Relaxed structures: Fddd InOF(101) on Pn-3m Cu2O(110)

1 cell of InOF(101) on 2 of Cu2O(110), with [10-1] along [1-10]; the film is strained by +1.1% and −3.4% in the plane and +1.5% along its normal. The learned potential PET-MAD placed the film on the substrate, for up to three pairs of terminations. DFT then relaxed up to 6 Å on each side of the interface, with the rest of the substrate held and the rest of the film rigid, and the same atoms of each slab alone.

The interface (64 Cu, 28 F, 28 In and 60 O atoms), relaxed in r2SCAN+rVV10:
180
Lattice="0 5.996 0 -8.4796 0 0 0 0 57.6" pbc="T T F"
Cu -6.662 3.002 7.091
Cu -2.422 3.002 7.091
O -8.43 3.002 7.744
O -4.191 3.002 7.744
O -6.235 0.005 7.773
O -1.995 0.005 7.773
Cu -5.117 1.411 7.902
Cu -0.877 1.411 7.902
Cu -5.115 4.595 7.906
Cu -0.875 4.595 7.906
Cu -7.337 0.005 9.22
Cu -3.097 0.005 9.22
Cu -7.556 2.997 9.407
Cu -3.316 2.997 9.407
O -8.429 0.005 10.72
O -4.189 0.005 10.72
Cu -5.24 1.518 10.763
Cu -1 1.518 10.763
O -6.327 3.004 10.787
O -2.087 3.004 10.787
Cu -5.236 4.486 10.758
Cu -0.996 4.486 10.758
Cu -7.42 0 12.242
Cu -3.18 0 12.242
Cu -7.42 2.998 12.242
Cu -3.18 2.998 12.242
O -6.36 0 13.741
O -2.12 0 13.741
Cu -5.3 1.499 13.741
Cu -1.06 1.499 13.741
O -4.24 2.998 13.741
O 0 2.998 13.741
Cu -5.3 4.497 13.741
Cu -1.06 4.497 13.741
Cu -7.42 0 15.24
Cu -3.18 0 15.24
Cu -7.42 2.998 15.24
Cu -3.18 2.998 15.24
O -4.24 0 16.739
O 0 0 16.739
Cu -5.3 1.499 16.739
Cu -1.06 1.499 16.739
O -6.36 2.998 16.739
O -2.12 2.998 16.739
Cu -5.3 4.497 16.739
Cu -1.06 4.497 16.739
Cu -7.42 0 18.238
Cu -3.18 0 18.238
Cu -7.42 2.998 18.238
Cu -3.18 2.998 18.238
O -6.36 0 19.737
O -2.12 0 19.737
Cu -5.3 1.499 19.737
Cu -1.06 1.499 19.737
O -4.24 2.998 19.737
O 0 2.998 19.737
Cu -5.3 4.497 19.737
Cu -1.06 4.497 19.737
Cu -7.42 0 21.236
Cu -3.18 0 21.236
Cu -7.42 2.998 21.236
Cu -3.18 2.998 21.236
O -4.24 0 22.735
O 0 0 22.735
Cu -5.3 1.499 22.735
Cu -1.06 1.499 22.735
O -6.36 2.998 22.735
O -2.12 2.998 22.735
Cu -5.3 4.497 22.735
Cu -1.06 4.497 22.735
Cu -7.42 0 24.234
Cu -3.18 0 24.234
Cu -7.42 2.998 24.234
Cu -3.18 2.998 24.234
O -1.938 0.031 25.577
O -6.245 5.963 25.618
Cu -5.189 1.491 25.655
Cu -0.926 1.56 25.689
Cu -5.194 4.439 25.659
Cu -0.908 4.515 25.664
O -8.328 3.037 25.844
O -4.089 2.965 25.848
Cu -3.263 5.899 26.827
Cu -7.518 0.029 26.959
Cu -7.549 3.062 27.536
Cu -3.312 3.051 27.57
O -4.638 5.925 28.045
O -0.35 0.182 28.288
Cu -5.553 1.567 28.308
Cu -1.25 1.815 28.561
Cu -5.519 4.383 28.64
Cu -1.364 4.693 28.68
O -6.583 2.922 29.118
Cu -3.349 0.443 29.239
O -2.329 3.227 29.196
Cu -7.405 0.143 29.447
F -5.995 0.623 30.595
O -2.561 0.924 30.829
O -4.765 4.094 30.821
F -8.204 1.664 31.328
In -3.033 2.917 31.337
F -7.956 4.412 31.25
In -6.4 2.845 31.37
In -0.899 5.916 31.602
In -4.304 5.856 31.849
O -2.517 4.696 32.343
O -4.653 1.866 32.382
F -1.641 2.288 33.032
F -6.014 5.548 33.047
O -6.904 2.915 33.545
O -0.464 5.879 33.657
F -3.745 0.203 34.306
In -5.203 1.836 34.442
In -0.093 1.808 34.435
F -3.713 3.33 34.548
In -2.168 4.746 34.465
In -7.284 4.787 34.523
O -6.883 0.737 35.305
O -0.485 3.688 35.297
F -1.565 1.238 35.919
F -5.797 4.234 35.922
O -4.723 1.798 36.567
O -2.624 4.796 36.57
In -6.426 0.718 37.395
In -3.029 0.702 37.4
F -7.924 2.202 37.388
In -4.329 3.709 37.393
In -0.933 3.699 37.395
F -7.918 5.203 37.389
O -2.631 2.612 38.222
O -4.737 5.611 38.218
F -1.557 0.17 38.864
F -5.805 3.169 38.861
O -6.864 0.731 39.513
O -0.483 3.73 39.51
F -3.678 1.139 40.332
In -7.269 2.633 40.343
In -2.186 2.65 40.338
F -3.685 4.134 40.331
In -5.173 5.631 40.337
In -0.089 5.64 40.336
O -0.497 1.547 41.161
O -6.871 4.544 41.164
F -5.797 2.102 41.807
F -1.565 5.101 41.804
O -2.624 2.663 42.456
O -4.723 5.662 42.453
F -7.924 0.07 43.274
In -4.329 1.576 43.279
In -0.933 1.567 43.28
F -7.918 3.071 43.275
In -6.426 4.581 43.281
In -3.029 4.565 43.286
O -2.631 0.48 44.107
O -4.737 3.479 44.104
F -5.805 1.037 44.747
F -1.557 4.034 44.75
O -0.476 1.552 45.394
O -6.873 4.57 45.385
In -7.248 0.483 46.239
In -2.184 0.492 46.243
F -3.679 1.979 46.214
In -5.181 3.497 46.202
In -0.08 3.465 46.178
F -3.715 5.052 46.163
O -0.466 5.365 47.047
O -6.91 2.388 47.123
F -1.546 2.943 47.649
F -5.959 5.827 47.784
O -4.709 3.53 48.218
O -2.595 0.516 48.404
In -3.129 2.427 49.07
In -0.972 5.238 49.095
In -6.399 2.455 49.233
In -4.406 5.355 49.3
F -8.074 0.804 49.544
F -8.115 3.662 49.498
O -4.792 1.31 49.923
O -2.607 4.251 49.95
F -5.706 4.121 50.495

The strained slab of Fddd InOF(101) alone (28 F, 28 In and 28 O atoms), relaxed in r2SCAN+rVV10:
84
Lattice="0 5.996 0 -8.4796 0 0 0 0 33.6" pbc="T T F"
F -5.691 1.152 6.656
O -2.598 1.032 7.204
O -4.788 3.967 7.233
F -8.081 4.456 7.605
F -8.088 1.583 7.671
In -6.39 2.818 7.914
In -4.394 5.913 7.852
In -0.973 0.026 8.047
In -3.129 2.847 8.085
O -2.587 4.754 8.745
O -4.702 1.741 8.93
F -5.958 5.437 9.359
F -1.532 2.336 9.493
O -6.904 2.883 10.023
O -0.46 5.899 10.094
In -5.173 1.772 10.939
F -3.664 3.289 10.924
In -7.248 4.784 10.905
In -2.172 4.778 10.898
F -3.719 0.202 10.978
In -0.07 1.802 10.959
O -0.472 3.712 11.75
O -6.865 0.697 11.757
F -1.561 1.229 12.382
F -5.793 4.226 12.385
O -4.718 1.789 13.031
O -2.62 4.787 13.034
In -6.422 0.709 13.859
In -3.025 0.693 13.864
F -7.92 2.194 13.852
In -4.325 3.7 13.857
In -0.929 3.691 13.858
F -7.913 5.195 13.853
O -2.627 2.604 14.685
O -4.733 5.603 14.682
F -1.553 0.161 15.328
F -5.801 3.161 15.325
O -6.86 0.723 15.976
O -0.478 3.721 15.974
F -3.673 1.131 16.796
In -7.265 2.625 16.807
In -2.182 2.641 16.802
F -3.68 4.125 16.795
In -5.168 5.622 16.801
In -0.085 5.632 16.8
O -0.493 1.538 17.625
O -6.867 4.536 17.628
F -5.793 2.093 18.271
F -1.561 5.093 18.268
O -2.62 2.655 18.919
O -4.718 5.653 18.916
F -7.92 0.061 19.738
In -4.325 1.568 19.742
In -0.929 1.558 19.744
F -7.913 3.063 19.739
In -6.422 4.573 19.745
In -3.025 4.557 19.75
O -2.627 0.472 20.571
O -4.733 3.47 20.567
F -5.801 1.028 21.211
F -1.553 4.025 21.214
O -6.869 4.562 21.849
O -0.472 1.544 21.858
In -0.075 3.457 22.642
F -3.711 5.044 22.627
In -7.244 0.475 22.702
In -2.18 0.484 22.707
F -3.674 1.97 22.678
In -5.176 3.488 22.666
O -0.461 5.357 23.511
O -6.906 2.379 23.587
F -1.542 2.934 24.113
F -5.954 5.818 24.248
O -4.705 3.522 24.682
O -2.59 0.507 24.867
In -3.124 2.418 25.534
In -0.967 5.23 25.559
In -6.394 2.447 25.697
In -4.401 5.346 25.763
F -8.07 0.795 26.008
F -8.111 3.654 25.961
O -4.787 1.302 26.387
O -2.603 4.243 26.413
F -5.701 4.112 26.959
